Relaxed structures from a DFT study of interstitial O at the coincidence interface of tetragonal MoSi2(110) with Ru(0001)

They can include metastable forms and reference structures, such as a clean host or a free molecule. Learned potentials proposed many of the starting structures, and made any amorphous part.

A periodic cell (Mo42ORu76Si84), relaxed in r2SCAN with the first 40 atoms held:
203
Lattice="11.2827 3.9183 0 2.2264 11.755 0 -0.1415 0.4858 22.0889" pbc="T T T"
Ru 4.517 6.763 18.339
Ru 7.718 11.385 18.328
Ru 2.118 11.882 18.348
Ru 8.414 4.146 18.404
Ru 5.794 4.339 18.433
Ru 3.049 4.601 18.406
Ru 10.044 6.391 18.44
Ru 10.327 11.201 18.42
Ru 9.198 13.716 18.431
Ru 4.152 2.087 18.53
Ru 1.459 2.294 18.458
Ru 1.868 7.049 18.457
Ru 11.603 8.72 18.48
Ru 8.821 8.961 18.473
Ru 7.291 6.722 18.571
Ru 6.128 9.218 18.63
Ru 3.401 9.275 18.559
Ru 4.854 11.588 18.589
Ru 11.992 13.379 18.613
Si 0.218 2.161 20.59
Si 4.746 4.825 20.564
Si 9.343 4.796 20.554
Si 2.537 6.048 20.6
Si 4.74 10 20.601
Si 9.266 10.03 20.606
Si 9.257 12.56 20.561
Mo 2.497 3.477 20.746
Mo 4.809 7.426 20.72
Si 2.464 8.647 20.668
Si 7.117 8.63 20.689
Mo 2.495 11.251 20.725
Mo 6.958 11.342 20.727
Mo 11.532 11.267 20.733
Si 4.717 12.712 20.682
Si 4.84 2.19 20.785
Mo 7.038 3.479 20.784
Si 7.064 5.976 20.786
Mo 9.29 7.379 20.767
Si 11.446 14.008 20.783
Si 11.501 8.676 20.881
Si 3.796 6.255 0.832
Si 6.02 10.166 0.837
Si 3.752 11.457 0.844
Si 8.262 11.468 0.837
Si 1.524 2.326 0.868
Si 6.067 2.338 0.896
Si 3.782 3.631 0.858
Si 8.309 3.628 0.864
Mo 1.536 4.944 0.881
Mo 6.035 4.943 0.886
Mo 10.566 4.93 0.888
Si 8.311 6.244 0.88
Si 1.509 7.543 0.858
Si 10.523 7.535 0.914
Si 6.035 7.552 0.859
Mo 3.777 8.849 0.865
Mo 8.279 8.87 0.868
Si 10.547 10.166 0.854
Mo 6.005 12.781 0.873
Mo 10.534 12.755 0.877
Si 12.81 14.078 0.871
Si 0.392 1.657 3.126
Mo 2.657 2.978 3.136
Mo 7.178 2.973 3.138
Si 4.922 4.288 3.134
Si 9.446 4.285 3.129
Si 2.646 5.583 3.133
Si 7.154 5.579 3.125
Mo 4.906 6.892 3.131
Mo 9.42 6.895 3.139
Si 2.66 8.205 3.112
Si 7.168 8.209 3.111
Si 11.696 8.208 3.132
Si 4.887 9.499 3.113
Si 9.403 9.503 3.118
Mo 2.639 10.808 3.131
Mo 7.151 10.814 3.126
Mo 11.672 10.81 3.129
Si 4.899 12.124 3.127
Si 9.416 12.122 3.122
Si 7.129 13.419 3.129
Si 11.652 13.413 3.118
Si 1.541 2.326 5.399
Si 6.061 2.329 5.396
Si 3.77 3.619 5.402
Si 8.295 3.618 5.393
Mo 1.521 4.936 5.391
Mo 6.042 4.929 5.391
Mo 10.56 4.929 5.39
Si 3.788 6.242 5.383
Si 8.306 6.236 5.39
Si 1.511 7.538 5.372
Si 6.016 7.534 5.38
Si 10.54 7.529 5.393
Mo 3.772 8.848 5.383
Mo 8.287 8.845 5.369
Si 6.033 10.167 5.379
Si 10.562 10.165 5.375
Si 3.755 11.457 5.388
Si 8.262 11.46 5.381
Mo 6.016 12.771 5.386
Mo 10.536 12.767 5.383
Si 12.809 14.082 5.384
Mo 4.903 6.883 7.641
Mo 9.428 6.873 7.644
Si 7.184 8.2 7.605
Si 11.681 8.18 7.647
Si 4.904 9.503 7.646
Si 9.374 9.493 7.571
Mo 2.648 10.8 7.644
Mo 7.143 10.812 7.62
Mo 11.678 10.81 7.634
Si 9.405 12.108 7.647
Si 7.122 13.423 7.647
Si 11.648 13.412 7.619
Si 0.409 1.656 7.679
Mo 2.65 2.979 7.652
Mo 7.176 2.976 7.654
Si 4.921 4.283 7.66
Si 9.451 4.281 7.677
Si 2.642 5.572 7.68
Si 7.166 5.572 7.666
Si 2.658 8.201 7.651
Si 4.895 12.126 7.671
Si 6.079 7.55 9.748
Si 10.521 10.043 9.679
Mo 8.309 8.874 9.826
Mo 10.544 12.778 9.825
Si 8.344 13.999 9.847
Si 12.733 14.054 9.827
Si 3.832 3.657 9.95
Mo 1.478 4.898 9.884
Mo 10.606 4.893 9.885
Mo 6.044 4.954 9.881
Si 10.455 7.533 9.92
Mo 3.809 8.838 9.858
Si 3.792 11.36 9.94
Mo 5.991 12.82 9.881
Si 1.537 2.322 10.019
Si 8.299 6.189 10.021
Si 3.788 6.262 10.026
Si 1.646 7.47 9.998
Si 6.051 10.126 10.044
Si 8.11 11.442 9.977
Si 8.32 3.671 10.063
O 10.452 11.164 11.166
Ru 5.579 2.852 12.026
Ru 2.878 3.048 12.045
Ru 11.439 7.042 12.003
Ru 3.661 12.5 12.025
Ru 8.718 7.265 12.149
Ru 5.963 7.519 12.148
Ru 10.221 9.371 12.129
Ru 2.122 10.251 12.085
Ru 7.22 5.035 12.214
Ru 4.411 5.286 12.169
Ru 3.254 7.733 12.223
Ru 7.501 9.839 12.191
Ru 4.815 10.034 12.165
Ru 11.958 11.979 12.18
Ru 8.997 12.179 12.17
Ru 10.596 14.318 12.213
Ru 9.84 4.844 12.291
Ru 1.759 5.559 12.278
Ru 6.377 12.212 12.275
Ru 11.572 8.687 14.244
Ru 10.39 11.152 14.231
Ru 2.189 11.805 14.244
Ru 4.2 2.105 14.255
Ru 1.487 2.314 14.255
Ru 5.775 4.369 14.286
Ru 3.004 4.551 14.266
Ru 10.047 6.459 14.262
Ru 7.291 6.662 14.256
Ru 4.574 6.847 14.254
Ru 1.827 7.091 14.336
Ru 8.838 8.897 14.276
Ru 6.087 9.115 14.253
Ru 3.382 9.341 14.288
Ru 7.656 11.376 14.322
Ru 4.896 11.602 14.273
Ru 11.969 13.482 14.276
Ru 9.139 13.707 14.261
Ru 8.454 4.154 14.356
Ru 2.898 2.995 16.349
Ru 9.904 4.873 16.297
Ru 4.449 5.237 16.282
Ru 11.788 11.881 16.342
Ru 9.1 12.104 16.275
Ru 5.601 2.782 16.372
Ru 7.169 5.127 16.392
Ru 1.713 5.48 16.38
Ru 11.468 7.126 16.377
Ru 8.721 7.337 16.355
Ru 5.985 7.555 16.392
Ru 3.27 7.77 16.356
Ru 10.262 9.583 16.376
Ru 7.503 9.778 16.365
Ru 4.793 10.013 16.374
Ru 2.077 10.227 16.383
Ru 6.319 12.276 16.377
Ru 3.608 12.484 16.352
Ru 10.643 14.304 16.388

A periodic cell (Mo42ORu76Si84), relaxed in r2SCAN with the first 40 atoms held:
203
Lattice="11.2827 3.9183 0 2.2264 11.755 0 -0.1415 0.4858 22.0889" pbc="T T T"
Ru 4.517 6.763 18.339
Ru 7.718 11.385 18.328
Ru 2.118 11.882 18.348
Ru 8.414 4.146 18.404
Ru 5.794 4.339 18.433
Ru 3.049 4.601 18.406
Ru 10.044 6.391 18.44
Ru 10.327 11.201 18.42
Ru 9.198 13.716 18.431
Ru 4.152 2.087 18.53
Ru 1.459 2.294 18.458
Ru 1.868 7.049 18.457
Ru 11.603 8.72 18.48
Ru 8.821 8.961 18.473
Ru 7.291 6.722 18.571
Ru 6.128 9.218 18.63
Ru 3.401 9.275 18.559
Ru 4.854 11.588 18.589
Ru 11.992 13.379 18.613
Si 0.218 2.161 20.59
Si 4.746 4.825 20.564
Si 9.343 4.796 20.554
Si 2.537 6.048 20.6
Si 4.74 10 20.601
Si 9.266 10.03 20.606
Si 9.257 12.56 20.561
Mo 2.497 3.477 20.746
Mo 4.809 7.426 20.72
Si 2.464 8.647 20.668
Si 7.117 8.63 20.689
Mo 2.495 11.251 20.725
Mo 6.958 11.342 20.727
Mo 11.532 11.267 20.733
Si 4.717 12.712 20.682
Si 4.84 2.19 20.785
Mo 7.038 3.479 20.784
Si 7.064 5.976 20.786
Mo 9.29 7.379 20.767
Si 11.446 14.008 20.783
Si 11.501 8.676 20.881
Si 3.8 6.26 0.833
Si 6.025 10.17 0.838
Si 3.757 11.462 0.843
Si 8.266 11.472 0.837
Si 1.529 2.331 0.867
Si 6.071 2.343 0.895
Si 3.787 3.636 0.856
Si 8.313 3.633 0.862
Mo 1.54 4.948 0.879
Mo 6.04 4.949 0.885
Mo 10.57 4.935 0.884
Si 8.314 6.249 0.88
Si 1.513 7.547 0.858
Si 10.527 7.541 0.914
Si 6.04 7.557 0.86
Mo 3.782 8.853 0.863
Mo 8.284 8.874 0.868
Si 10.55 10.17 0.855
Mo 6.011 12.785 0.871
Mo 10.538 12.76 0.875
Si 12.813 14.082 0.87
Si 0.401 1.668 3.121
Mo 2.666 2.985 3.132
Mo 7.186 2.982 3.133
Si 4.929 4.297 3.133
Si 9.454 4.295 3.126
Si 2.653 5.591 3.132
Si 7.162 5.589 3.124
Mo 4.915 6.901 3.129
Mo 9.429 6.904 3.138
Si 2.668 8.213 3.112
Si 7.178 8.219 3.118
Si 11.704 8.216 3.133
Si 4.898 9.507 3.112
Si 9.411 9.512 3.121
Mo 2.647 10.817 3.126
Mo 7.159 10.822 3.127
Mo 11.678 10.819 3.129
Si 4.909 12.133 3.123
Si 9.422 12.129 3.123
Si 7.138 13.427 3.127
Si 11.659 13.421 3.113
Si 1.554 2.339 5.398
Si 6.069 2.343 5.39
Si 3.782 3.632 5.4
Si 8.306 3.635 5.382
Mo 1.534 4.943 5.386
Mo 6.052 4.945 5.386
Mo 10.571 4.945 5.382
Si 3.798 6.253 5.379
Si 8.318 6.254 5.39
Si 1.519 7.545 5.373
Si 6.028 7.548 5.383
Si 10.553 7.545 5.397
Mo 3.785 8.858 5.376
Mo 8.302 8.86 5.378
Si 6.05 10.179 5.39
Si 10.568 10.171 5.384
Si 3.773 11.472 5.373
Si 8.274 11.467 5.384
Mo 6.03 12.784 5.382
Mo 10.545 12.78 5.38
Si 12.821 14.093 5.372
Mo 7.19 3.002 7.638
Si 9.467 4.302 7.647
Mo 4.91 6.902 7.64
Mo 9.447 6.894 7.648
Si 2.67 8.207 7.626
Si 7.202 8.227 7.608
Si 9.417 9.515 7.639
Mo 2.681 10.826 7.607
Mo 7.162 10.83 7.635
Mo 11.689 10.814 7.629
Si 9.414 12.128 7.632
Si 7.144 13.439 7.648
Si 11.659 13.421 7.599
Si 0.426 1.679 7.677
Mo 2.669 2.99 7.653
Si 4.934 4.298 7.659
Si 2.653 5.579 7.678
Si 7.176 5.601 7.657
Si 11.691 8.203 7.654
Si 4.921 9.516 7.652
Si 4.924 12.143 7.664
Si 6.087 7.578 9.744
Si 12.825 14.094 9.717
Mo 8.301 8.882 9.844
Si 10.525 10.278 9.842
Mo 10.571 12.787 9.829
Si 8.38 13.995 9.835
Mo 1.503 4.888 9.884
Mo 10.613 4.889 9.87
Mo 6.05 4.994 9.872
Si 10.467 7.631 9.915
Mo 3.771 8.862 9.855
Si 3.837 11.396 9.92
Mo 6.042 12.832 9.884
Si 1.557 2.321 10.015
Si 3.838 3.68 9.961
Si 8.306 3.756 9.972
Si 8.314 6.238 10.013
Si 3.789 6.282 10.018
Si 1.599 7.425 9.957
Si 6.081 10.172 10.04
Si 8.247 11.454 10.058
O 11.87 13.468 11.354
Ru 5.542 2.862 11.985
Ru 11.429 7.028 11.968
Ru 3.626 12.499 12.039
Ru 2.866 3.048 12.062
Ru 5.945 7.539 12.144
Ru 10.254 9.518 12.059
Ru 2.269 10.302 12.138
Ru 7.201 5.071 12.212
Ru 4.403 5.279 12.16
Ru 8.711 7.276 12.156
Ru 3.24 7.717 12.219
Ru 7.523 9.849 12.188
Ru 4.833 10.025 12.169
Ru 11.767 11.682 12.172
Ru 9.109 12.092 12.234
Ru 10.401 14.44 12.201
Ru 9.836 4.868 12.287
Ru 1.751 5.534 12.281
Ru 6.389 12.203 12.276
Ru 4.193 2.102 14.247
Ru 11.563 8.686 14.248
Ru 2.179 11.814 14.249
Ru 1.479 2.318 14.252
Ru 8.443 4.159 14.346
Ru 5.763 4.368 14.286
Ru 3.001 4.55 14.266
Ru 10.046 6.471 14.259
Ru 7.285 6.675 14.254
Ru 4.564 6.847 14.254
Ru 1.821 7.079 14.339
Ru 8.831 8.901 14.279
Ru 6.09 9.117 14.254
Ru 3.378 9.336 14.279
Ru 10.371 11.108 14.255
Ru 7.648 11.371 14.342
Ru 4.897 11.598 14.276
Ru 11.926 13.448 14.257
Ru 9.108 13.705 14.275
Ru 2.893 2.992 16.348
Ru 9.898 4.873 16.299
Ru 4.447 5.237 16.283
Ru 11.774 11.868 16.341
Ru 9.096 12.097 16.295
Ru 5.588 2.787 16.375
Ru 7.165 5.126 16.388
Ru 1.709 5.48 16.375
Ru 11.464 7.125 16.379
Ru 8.72 7.336 16.358
Ru 5.979 7.553 16.391
Ru 3.268 7.771 16.362
Ru 10.257 9.575 16.383
Ru 7.501 9.771 16.369
Ru 4.788 10.011 16.372
Ru 2.067 10.227 16.371
Ru 6.309 12.28 16.385
Ru 3.6 12.481 16.351
Ru 10.629 14.303 16.37

A slab (Mo42ORu76Si84), relaxed in r2SCAN with the first 40 atoms held:
203
Lattice="11.2827 3.9183 0 2.2264 11.755 0 0 0 32.8" pbc="T T F"
Ru 11.174 4.045 12.641
Ru 4.517 6.763 12.632
Ru 7.718 11.385 12.621
Ru 8.414 4.146 12.697
Ru 5.794 4.339 12.726
Ru 3.049 4.601 12.699
Ru 10.044 6.391 12.733
Ru 10.327 11.201 12.713
Ru 9.198 13.716 12.724
Ru 4.152 2.087 12.823
Ru 1.459 2.294 12.751
Ru 1.868 7.049 12.75
Ru 11.603 8.72 12.773
Ru 8.821 8.961 12.766
Ru 7.291 6.722 12.864
Ru 6.128 9.218 12.923
Ru 3.401 9.275 12.852
Ru 4.854 11.588 12.882
Ru 11.992 13.379 12.906
Si 9.343 4.796 14.847
Si 4.746 4.825 14.857
Si 2.537 6.048 14.893
Si 11.501 6.079 14.883
Si 4.74 10 14.894
Si 9.266 10.03 14.899
Si 9.257 12.56 14.854
Si 2.491 0.957 14.975
Mo 2.497 3.477 15.039
Mo 4.809 7.426 15.013
Si 2.464 8.647 14.961
Si 7.117 8.63 14.982
Mo 2.495 11.251 15.018
Mo 6.958 11.342 15.02
Mo 11.532 11.267 15.026
Si 4.84 2.19 15.078
Mo 7.038 3.479 15.077
Si 7.064 5.976 15.079
Mo 9.29 7.379 15.06
Si 11.446 14.008 15.076
Si 11.501 8.676 15.174
Ru 1.372 0.729 6.511
Ru 5.635 2.796 6.507
Ru 2.915 2.999 6.505
Ru 9.909 4.867 6.518
Ru 7.189 5.071 6.51
Ru 4.447 5.258 6.515
Ru 1.715 5.476 6.504
Ru 11.454 7.127 6.506
Ru 8.716 7.33 6.509
Ru 5.991 7.541 6.51
Ru 3.256 7.749 6.511
Ru 10.263 9.6 6.507
Ru 7.521 9.809 6.509
Ru 4.792 10.016 6.499
Ru 2.057 10.22 6.51
Ru 11.8 11.878 6.505
Ru 9.079 12.08 6.518
Ru 6.333 12.277 6.51
Ru 10.61 14.334 6.508
Ru 4.211 2.101 8.541
Ru 1.479 2.312 8.54
Ru 11.229 3.955 8.535
Ru 8.477 4.163 8.547
Ru 5.771 4.367 8.541
Ru 3.005 4.572 8.527
Ru 10.03 6.458 8.531
Ru 7.293 6.657 8.547
Ru 4.568 6.859 8.534
Ru 1.827 7.06 8.541
Ru 11.568 8.707 8.527
Ru 8.835 8.914 8.539
Ru 6.091 9.121 8.54
Ru 3.371 9.335 8.532
Ru 10.39 11.171 8.528
Ru 7.628 11.384 8.539
Ru 4.909 11.585 8.538
Ru 11.926 13.449 8.547
Ru 9.183 13.671 8.54
Ru 1.383 0.716 10.646
Ru 2.902 2.999 10.631
Ru 9.895 4.87 10.579
Ru 4.45 5.242 10.569
Ru 8.72 7.341 10.645
Ru 3.259 7.77 10.639
Ru 7.504 9.788 10.649
Ru 11.8 11.869 10.638
Ru 9.089 12.091 10.573
Ru 5.611 2.781 10.662
Ru 7.18 5.116 10.666
Ru 1.713 5.49 10.664
Ru 11.46 7.13 10.671
Ru 5.987 7.553 10.669
Ru 10.257 9.593 10.675
Ru 4.789 10.015 10.657
Ru 2.063 10.216 10.676
Ru 6.318 12.281 10.669
Ru 10.644 14.311 10.664
Si 3.641 4.12 17.243
Si 8.167 4.117 17.248
Si 3.655 6.745 17.22
Si 5.894 8.041 17.248
Si 5.879 10.653 17.226
Si 10.405 10.654 17.244
Si 3.61 11.945 17.23
Si 12.649 11.949 17.247
Si 8.12 11.956 17.226
Mo 3.637 1.514 17.258
Si 1.382 2.815 17.253
Si 5.925 2.827 17.28
Mo 1.394 5.432 17.267
Mo 5.893 5.433 17.271
Mo 10.423 5.419 17.274
Si 8.168 6.734 17.267
Si 10.38 8.025 17.301
Mo 3.636 9.338 17.252
Mo 8.137 9.358 17.257
Mo 10.393 13.243 17.264
Si 12.667 14.566 17.258
Si 4.763 2.154 19.515
Mo 2.516 3.469 19.523
Mo 7.035 3.466 19.524
Si 4.78 4.781 19.522
Si 9.301 4.778 19.515
Si 2.505 6.077 19.528
Si 7.012 6.073 19.516
Si 11.533 6.07 19.513
Mo 4.764 7.385 19.521
Mo 9.277 7.389 19.531
Si 2.516 8.695 19.508
Si 7.026 8.702 19.514
Si 11.552 8.7 19.523
Si 4.746 9.989 19.507
Si 9.261 9.995 19.519
Mo 2.496 11.299 19.521
Mo 7.008 11.305 19.519
Mo 11.53 11.298 19.524
Si 4.756 12.613 19.515
Si 9.274 12.611 19.518
Si 11.51 13.902 19.509
Mo 3.648 1.507 21.777
Si 1.394 2.82 21.783
Si 5.913 2.814 21.775
Si 3.636 4.114 21.785
Si 8.156 4.114 21.776
Mo 1.382 5.428 21.787
Mo 5.895 5.43 21.784
Mo 10.413 5.434 21.773
Si 3.648 6.74 21.782
Si 8.159 6.734 21.789
Si 5.879 8.032 21.779
Si 10.401 8.036 21.793
Mo 3.632 9.338 21.779
Mo 8.144 9.343 21.785
Si 5.888 10.655 21.78
Si 10.408 10.654 21.788
Si 8.129 11.949 21.78
Si 3.612 11.953 21.777
Si 12.65 11.953 21.783
Mo 10.396 13.255 21.771
Si 12.657 14.573 21.773
Mo 7.042 3.448 23.999
Mo 2.517 3.47 24.034
Si 2.487 6.065 24.045
Mo 9.279 7.383 24.041
Si 7.04 8.701 24.042
Mo 2.487 11.317 24.005
Mo 7.006 11.3 24.029
Mo 11.529 11.305 24.038
Si 11.504 13.905 24.049
Si 4.765 2.146 24.052
Si 4.797 4.765 24.069
Si 9.306 4.779 24.052
Si 7.017 6.051 24.07
Si 11.528 6.075 24.067
Mo 4.766 7.379 24.069
Si 2.513 8.715 24.068
Si 11.553 8.704 24.086
Si 4.73 9.999 24.067
Si 9.252 9.985 24.082
Si 4.763 12.624 24.054
Si 9.28 12.612 24.062
Mo 3.655 1.512 26.206
Mo 1.397 5.448 26.238
Mo 5.915 5.389 26.222
Mo 10.414 5.418 26.21
Mo 8.119 9.33 26.235
Mo 3.593 9.409 26.215
Mo 10.386 13.273 26.21
Si 1.427 2.846 26.316
Si 5.931 2.824 26.258
Si 3.623 4.107 26.317
Si 8.135 4.106 26.259
Si 3.607 6.725 26.282
Si 8.173 6.735 26.321
Si 10.361 8.017 26.325
Si 5.913 8.055 26.281
Si 5.888 10.679 26.312
Si 10.433 10.678 26.317
Si 8.099 11.929 26.306
Si 3.6 11.965 26.264
Si 12.631 11.971 26.318
Si 12.655 14.588 26.26
O 4.893 7.16 27.445

A slab (Mo42ORu76Si84), relaxed in r2SCAN with the first 40 atoms held:
203
Lattice="11.2827 3.9183 0 2.2264 11.755 0 0 0 32.8" pbc="T T F"
Ru 11.174 4.045 12.641
Ru 4.517 6.763 12.632
Ru 7.718 11.385 12.621
Ru 8.414 4.146 12.697
Ru 5.794 4.339 12.726
Ru 3.049 4.601 12.699
Ru 10.044 6.391 12.733
Ru 10.327 11.201 12.713
Ru 9.198 13.716 12.724
Ru 4.152 2.087 12.823
Ru 1.459 2.294 12.751
Ru 1.868 7.049 12.75
Ru 11.603 8.72 12.773
Ru 8.821 8.961 12.766
Ru 7.291 6.722 12.864
Ru 6.128 9.218 12.923
Ru 3.401 9.275 12.852
Ru 4.854 11.588 12.882
Ru 11.992 13.379 12.906
Si 9.343 4.796 14.847
Si 4.746 4.825 14.857
Si 2.537 6.048 14.893
Si 11.501 6.079 14.883
Si 4.74 10 14.894
Si 9.266 10.03 14.899
Si 9.257 12.56 14.854
Si 2.491 0.957 14.975
Mo 2.497 3.477 15.039
Mo 4.809 7.426 15.013
Si 2.464 8.647 14.961
Si 7.117 8.63 14.982
Mo 2.495 11.251 15.018
Mo 6.958 11.342 15.02
Mo 11.532 11.267 15.026
Si 4.84 2.19 15.078
Mo 7.038 3.479 15.077
Si 7.064 5.976 15.079
Mo 9.29 7.379 15.06
Si 11.446 14.008 15.076
Si 11.501 8.676 15.174
Ru 1.372 0.729 6.511
Ru 5.635 2.796 6.507
Ru 2.915 2.999 6.505
Ru 9.909 4.867 6.518
Ru 7.189 5.071 6.51
Ru 4.447 5.258 6.515
Ru 1.715 5.476 6.504
Ru 11.454 7.127 6.506
Ru 8.716 7.33 6.509
Ru 5.991 7.541 6.51
Ru 3.256 7.749 6.511
Ru 10.263 9.6 6.507
Ru 7.521 9.809 6.509
Ru 4.792 10.016 6.5
Ru 2.057 10.22 6.51
Ru 11.8 11.878 6.505
Ru 9.079 12.08 6.518
Ru 6.333 12.277 6.51
Ru 10.61 14.334 6.508
Ru 4.211 2.101 8.541
Ru 1.479 2.312 8.54
Ru 11.229 3.955 8.535
Ru 8.477 4.163 8.547
Ru 5.771 4.367 8.541
Ru 3.005 4.572 8.527
Ru 10.03 6.458 8.531
Ru 7.293 6.657 8.547
Ru 4.568 6.859 8.534
Ru 1.827 7.06 8.541
Ru 11.568 8.707 8.527
Ru 8.835 8.914 8.539
Ru 6.091 9.121 8.54
Ru 3.371 9.335 8.532
Ru 10.39 11.171 8.528
Ru 7.628 11.384 8.539
Ru 4.909 11.585 8.538
Ru 11.926 13.449 8.547
Ru 9.183 13.671 8.54
Ru 1.383 0.717 10.646
Ru 2.902 2.999 10.631
Ru 9.895 4.87 10.58
Ru 4.45 5.242 10.569
Ru 8.72 7.341 10.645
Ru 3.259 7.77 10.639
Ru 7.504 9.788 10.649
Ru 11.8 11.869 10.638
Ru 9.089 12.091 10.573
Ru 5.611 2.781 10.662
Ru 7.18 5.116 10.666
Ru 1.713 5.489 10.664
Ru 11.46 7.13 10.671
Ru 5.987 7.553 10.669
Ru 10.257 9.593 10.675
Ru 4.789 10.015 10.657
Ru 2.063 10.216 10.676
Ru 6.318 12.281 10.669
Ru 10.644 14.311 10.664
Si 3.64 4.119 17.242
Si 8.166 4.116 17.249
Si 3.654 6.744 17.219
Si 5.894 8.04 17.247
Si 5.879 10.653 17.225
Si 10.403 10.654 17.243
Si 3.609 11.944 17.23
Si 12.648 11.949 17.246
Si 8.12 11.955 17.226
Mo 3.637 1.513 17.259
Si 1.381 2.814 17.252
Si 5.925 2.826 17.281
Mo 1.393 5.431 17.267
Mo 5.893 5.432 17.272
Mo 10.422 5.418 17.275
Si 8.167 6.733 17.266
Si 10.379 8.024 17.3
Mo 3.635 9.337 17.252
Mo 8.137 9.357 17.258
Mo 10.392 13.243 17.264
Si 12.666 14.566 17.258
Si 4.762 2.153 19.517
Mo 2.514 3.466 19.521
Mo 7.035 3.465 19.528
Si 4.779 4.779 19.522
Si 9.298 4.775 19.518
Si 2.503 6.075 19.525
Si 7.012 6.071 19.517
Si 11.53 6.066 19.513
Mo 4.764 7.383 19.523
Mo 9.275 7.385 19.532
Si 2.513 8.694 19.506
Si 7.026 8.701 19.512
Si 11.55 8.698 19.521
Si 4.745 9.988 19.505
Si 9.258 9.994 19.52
Mo 2.492 11.299 19.522
Mo 7.008 11.304 19.519
Mo 11.527 11.299 19.523
Si 4.755 12.611 19.517
Si 9.273 12.611 19.52
Si 11.507 13.902 19.511
Mo 3.648 1.507 21.777
Si 1.392 2.815 21.775
Si 5.911 2.816 21.781
Si 3.633 4.113 21.777
Si 8.151 4.112 21.793
Mo 1.377 5.421 21.779
Mo 5.899 5.42 21.786
Mo 10.41 5.427 21.784
Si 3.642 6.737 21.779
Si 8.157 6.735 21.795
Si 5.879 8.032 21.779
Si 10.397 8.031 21.784
Mo 3.627 9.342 21.771
Mo 8.145 9.338 21.785
Si 5.886 10.654 21.775
Si 10.407 10.652 21.783
Si 3.611 11.947 21.778
Si 8.126 11.95 21.781
Si 12.649 11.949 21.776
Mo 10.389 13.263 21.784
Si 12.656 14.569 21.779
Mo 2.512 3.464 24.011
Mo 4.759 7.386 24.022
Mo 2.492 11.297 24.021
Mo 7.003 11.309 24.02
Mo 11.53 11.293 24.02
Si 4.762 2.154 24.073
Mo 7.038 3.471 24.058
Si 4.775 4.782 24.059
Si 9.312 4.774 24.07
Si 2.488 6.064 24.052
Si 6.995 6.072 24.071
Si 11.533 6.064 24.059
Mo 9.269 7.375 24.058
Si 2.516 8.694 24.057
Si 7.024 8.715 24.064
Si 11.545 8.692 24.074
Si 4.735 9.989 24.057
Si 9.254 9.993 24.064
Si 4.763 12.618 24.05
Si 9.28 12.608 24.064
Si 11.509 13.886 24.064
Mo 3.629 1.514 26.21
Mo 1.395 5.413 26.21
Mo 10.44 5.396 26.221
Mo 5.866 5.45 26.221
Mo 3.625 9.341 26.206
Mo 8.154 9.375 26.223
Mo 10.379 13.226 26.223
Si 1.41 2.814 26.273
Si 8.236 3.9 26.261
Si 3.614 4.113 26.273
Si 3.653 6.723 26.281
Si 8.071 6.945 26.262
Si 5.826 8.042 26.318
Si 10.45 10.616 26.302
Si 5.909 10.662 26.297
Si 12.623 11.938 26.298
Si 3.597 11.959 26.28
Si 8.082 11.985 26.301
Si 12.707 14.559 26.317
Si 5.922 2.828 26.368
Si 10.385 8.018 26.369
O 8.154 5.422 27.136
